Relaxed point defects in KBiTeS (P21/c)

Each is one defect in a periodic cell, named by the atoms that it adds and removes. Nearby atoms may have rearranged, and its site needn't be the most stable one. Unless it was free, the lattice is the bulk crystal's, which may come from another functional.

One Te vacancy (Bi16K16S16Te15), relaxed in r2SCAN+rVV10:
63
Lattice="5.9715 -8.6939 7.3093 11.943 0 14.6186 7.5813 -17.3877 29.0693" pbc="T T T"
K 2.248 -3.207 5.605
S 4.341 -5.37 7.502
Bi 5.431 -3.349 8.998
Bi 5.501 -7.684 9.289
S 6.579 -9.664 10.799
Te 6.771 -5.372 10.933
K 8.661 -7.528 12.561
K 8.143 -3.048 12.867
Te 10.037 -9.711 14.652
S 10.292 -5.365 14.855
Bi 11.492 -3.388 16.246
K 7.114 -9.778 16.47
Bi 11.395 -7.684 16.605
S 12.493 -9.726 18.046
Te 12.753 -5.438 18.245
Te 8.975 -12.03 18.323
S 9.201 -7.722 18.365
Bi 10.284 -9.733 19.809
K 5.891 -11.684 20.001
K 14.642 -7.495 20.067
Bi 10.341 -14.203 20.499
S 11.46 -12.106 21.799
Te 11.67 -7.685 21.832
S 8.117 -14.133 21.999
Te 16.114 -9.77 21.997
Bi 9.378 -16.1 23.341
K 13.445 -14.18 23.511
Bi 9.365 -11.85 23.684
K 13.167 -9.816 23.882
S 10.333 -18.461 25.171
Te 10.586 -14.128 25.409
Te 14.998 -11.967 25.679
S 15.206 -7.724 25.749
Bi 16.243 -9.697 27.138
K 12.537 -16.09 27.298
K 11.913 -11.785 27.391
Bi 16.345 -14.042 27.681
Te 9.516 -16.332 29.037
S 17.454 -12.063 29.114
Te 13.866 -18.473 29.196
S 14.121 -14.177 29.403
K 19.468 -14.178 30.89
K 10.913 -18.589 31.032
Bi 15.079 -16.25 31.009
Bi 15.295 -11.846 30.982
S 16.296 -18.526 32.576
Te 12.75 -20.723 32.813
Te 16.513 -14.097 32.763
S 12.991 -16.393 32.885
Bi 14.084 -18.42 34.401
K 18.451 -16.127 34.543
Bi 14.059 -22.77 34.742
S 15.169 -20.696 36.211
Te 15.45 -16.385 36.304
Te 19.852 -18.418 36.488
K 17.257 -22.795 38.086
K 16.907 -18.498 38.396
Te 18.74 -20.655 40.162
S 18.937 -16.299 40.29
Bi 20.061 -18.238 41.583
Bi 20.084 -22.765 42.072
S 21.224 -20.873 43.61
K 23.266 -22.949 45.42
